Relaxed structures from a DFT study of these cases:
- interstitial O in Co (Fm-3m); ferromagnetic
- a neutral Co vacancy in Co (Fm-3m); ferromagnetic
- O trapped at a vacancy in Co (Fm-3m); ferromagnetic
- O migration by the interstitial mechanism in Co (Fm-3m); ferromagnetic

They can include metastable forms, forms that only their symmetry keeps from distorting, and reference structures, such as a clean host or a free molecule. Many lattices were held, and may come from another functional. Learned potentials proposed many of the starting structures, and made any amorphous part.

A supercell (108 Co and 1 O atoms, net moment 182.9 μB), relaxed in RPBE:
109
Lattice="0 -10.6606 0 -10.6606 0 0 0 0 -10.6606" pbc="T T T"
O -8.885 -8.885 -8.886
Co -6.941 -8.884 -8.884
Co -3.553 -8.884 -8.884
Co -0.166 -8.884 -8.883
Co -5.315 -7.089 -8.884
Co -1.791 -7.09 -8.883
Co -8.883 -6.941 -8.883
Co -7.089 -5.315 -8.883
Co -3.553 -5.316 -8.884
Co -0.017 -5.315 -8.884
Co -8.883 -3.552 -8.884
Co -5.314 -3.554 -8.884
Co -1.792 -3.554 -8.884
Co -7.089 -1.793 -8.884
Co -3.553 -1.793 -8.884
Co -0.017 -1.792 -8.884
Co -8.883 -0.166 -8.884
Co -5.315 -0.018 -8.883
Co -1.791 -0.018 -8.883
Co -5.314 -8.885 -7.089
Co -1.791 -8.883 -7.09
Co -7.074 -7.072 -7.073
Co -3.553 -7.105 -7.104
Co -0.034 -7.074 -7.073
Co -8.882 -5.315 -7.09
Co -5.321 -5.323 -7.101
Co -1.783 -5.323 -7.102
Co -7.103 -3.553 -7.104
Co -3.552 -3.553 -7.102
Co -0.003 -3.554 -7.104
Co -8.884 -1.792 -7.089
Co -5.322 -1.786 -7.101
Co -1.785 -1.784 -7.101
Co -7.072 -0.034 -7.073
Co -3.552 -0.004 -7.103
Co -0.034 -0.035 -7.072
Co -8.883 -8.884 -6.94
Co -7.089 -8.885 -5.315
Co -3.553 -8.884 -5.316
Co -0.018 -8.884 -5.314
Co -8.882 -7.089 -5.315
Co -5.321 -7.102 -5.323
Co -1.783 -7.102 -5.322
Co -7.102 -5.323 -5.322
Co -3.554 -5.327 -5.326
Co -0.006 -5.323 -5.322
Co -8.884 -3.553 -5.315
Co -5.325 -3.554 -5.326
Co -1.781 -3.555 -5.325
Co -7.1 -1.786 -5.323
Co -3.552 -1.781 -5.326
Co -0.004 -1.786 -5.322
Co -8.884 -0.018 -5.315
Co -5.323 -0.005 -5.323
Co -1.784 -0.006 -5.323
Co -8.883 -8.884 -3.554
Co -5.315 -8.884 -3.554
Co -1.791 -8.884 -3.554
Co -7.104 -7.105 -3.554
Co -3.553 -7.103 -3.553
Co -0.003 -7.105 -3.553
Co -8.883 -5.316 -3.554
Co -5.326 -5.326 -3.553
Co -1.78 -5.327 -3.553
Co -7.102 -3.554 -3.553
Co -3.553 -3.554 -3.554
Co -0.004 -3.553 -3.554
Co -8.883 -1.793 -3.553
Co -5.326 -1.781 -3.553
Co -1.78 -1.781 -3.553
Co -7.103 -0.003 -3.553
Co -3.552 -0.005 -3.553
Co -0.004 -0.003 -3.553
Co -7.089 -8.884 -1.792
Co -3.553 -8.884 -1.792
Co -0.016 -8.884 -1.792
Co -8.884 -7.09 -1.791
Co -5.323 -7.102 -1.785
Co -1.785 -7.101 -1.784
Co -7.1 -5.322 -1.785
Co -3.551 -5.328 -1.781
Co -0.004 -5.323 -1.784
Co -8.883 -3.554 -1.792
Co -5.325 -3.554 -1.781
Co -1.78 -3.554 -1.78
Co -7.102 -1.784 -1.786
Co -3.554 -1.781 -1.78
Co -0.006 -1.785 -1.785
Co -8.882 -0.019 -1.792
Co -5.322 -0.007 -1.785
Co -1.784 -0.006 -1.784
Co -8.883 -8.884 -0.167
Co -5.315 -8.884 -0.017
Co -1.791 -8.885 -0.017
Co -7.072 -7.074 -0.034
Co -3.553 -7.104 -0.003
Co -0.032 -7.074 -0.035
Co -8.884 -5.315 -0.018
Co -5.323 -5.323 -0.006
Co -1.785 -5.324 -0.006
Co -7.103 -3.554 -0.003
Co -3.553 -3.553 -0.005
Co -0.003 -3.554 -0.003
Co -8.882 -1.792 -0.017
Co -5.321 -1.786 -0.005
Co -1.784 -1.786 -0.007
Co -7.072 -0.035 -0.035
Co -3.554 -0.003 -0.004
Co -0.034 -0.034 -0.034

A supercell (107 Co and 1 O atoms, net moment 181.8 μB), relaxed in RPBE:
108
Lattice="0 -10.6606 0 -10.6606 0 0 0 0 -10.6606" pbc="T T T"
Co -5.33 -8.883 -10.658
Co -7.104 -7.104 -10.654
Co -3.557 -7.104 -10.654
Co -8.882 -5.33 -10.658
Co -1.778 -5.331 -10.658
Co -7.104 -3.557 -10.655
Co -3.556 -3.557 -10.654
Co -5.33 -1.778 -10.658
Co -8.844 -8.845 -10.633
Co -1.816 -8.844 -10.633
Co 0 -7.104 -10.644
Co -5.33 -5.331 -10.65
Co 0 -3.557 -10.644
Co -8.844 -1.817 -10.633
Co -1.816 -1.817 -10.633
Co -7.103 0 -10.644
Co -3.557 0 -10.644
Co -7.101 -8.882 -8.875
Co -3.56 -8.882 -8.875
Co 0 -8.9 -8.908
Co -8.881 -7.101 -8.875
Co -5.33 -7.11 -8.879
Co -1.779 -7.101 -8.875
Co -7.109 -5.33 -8.879
Co -3.551 -5.33 -8.879
Co 0 -5.331 -8.874
Co -8.881 -3.56 -8.875
Co -5.33 -3.551 -8.879
Co -1.779 -3.56 -8.875
Co -7.101 -1.78 -8.875
Co -3.56 -1.779 -8.875
Co 0 -1.761 -8.908
Co -8.899 0 -8.908
Co -5.33 0 -8.874
Co -1.761 0 -8.908
Co -8.887 -8.888 -7.11
Co -5.33 -8.886 -7.108
Co -1.773 -8.888 -7.11
Co -7.107 -7.108 -7.107
Co -3.553 -7.108 -7.107
Co 0.001 -7.121 -7.12
Co -8.885 -5.331 -7.109
Co -5.33 -5.33 -7.109
Co -1.775 -5.33 -7.108
Co -7.107 -3.553 -7.107
Co -3.553 -3.553 -7.107
Co 0 -3.541 -7.12
Co -8.888 -1.773 -7.11
Co -5.33 -1.776 -7.108
Co -1.772 -1.773 -7.11
Co -7.12 0 -7.12
Co -3.54 0 -7.12
Co 0 0 -7.122
Co -7.108 -8.885 -5.34
Co -3.552 -8.884 -5.34
Co 0 -8.889 -5.329
Co -8.884 -7.109 -5.34
Co -5.33 -7.11 -5.336
Co -1.776 -7.109 -5.34
Co -7.11 -5.33 -5.336
Co -3.551 -5.33 -5.336
Co 0 -5.33 -5.346
Co -8.884 -3.553 -5.34
Co -5.33 -3.551 -5.336
Co -1.776 -3.553 -5.34
Co -7.108 -1.777 -5.34
Co -3.552 -1.777 -5.34
Co 0 -1.772 -5.329
Co -8.889 0 -5.33
Co -5.33 0 -5.346
Co -1.772 0 -5.329
Co -8.855 -8.856 -3.574
Co -5.33 -8.882 -3.561
Co -1.805 -8.856 -3.573
Co -7.1 -7.101 -3.562
Co -3.56 -7.101 -3.562
Co 0 -7.098 -3.564
Co -8.881 -5.331 -3.56
Co -5.33 -5.33 -3.565
Co -1.779 -5.331 -3.56
Co -7.1 -3.56 -3.562
Co -3.56 -3.56 -3.562
Co 0 -3.563 -3.563
Co -8.855 -1.806 -3.573
Co -5.33 -1.78 -3.56
Co -1.805 -1.805 -3.573
Co -7.098 0 -3.564
Co -3.563 0 -3.563
Co 0 -0.001 -3.588
Co -7.091 -8.871 -1.78
Co -3.569 -8.871 -1.78
Co 0 -8.752 -1.767
Co -8.87 -7.092 -1.78
Co -5.33 -7.094 -1.777
Co -1.79 -7.092 -1.78
Co -7.094 -5.33 -1.778
Co -3.566 -5.33 -1.778
Co 0 -5.331 -1.776
Co -8.871 -3.569 -1.78
Co -5.33 -3.567 -1.778
Co -1.79 -3.569 -1.78
Co 0 -1.909 -1.766
Co -7.091 -1.79 -1.78
Co -3.569 -1.79 -1.78
Co -8.751 0 -1.767
Co -5.33 0 -1.776
Co -1.909 -0.001 -1.766
O 0 -0.001 -1.566
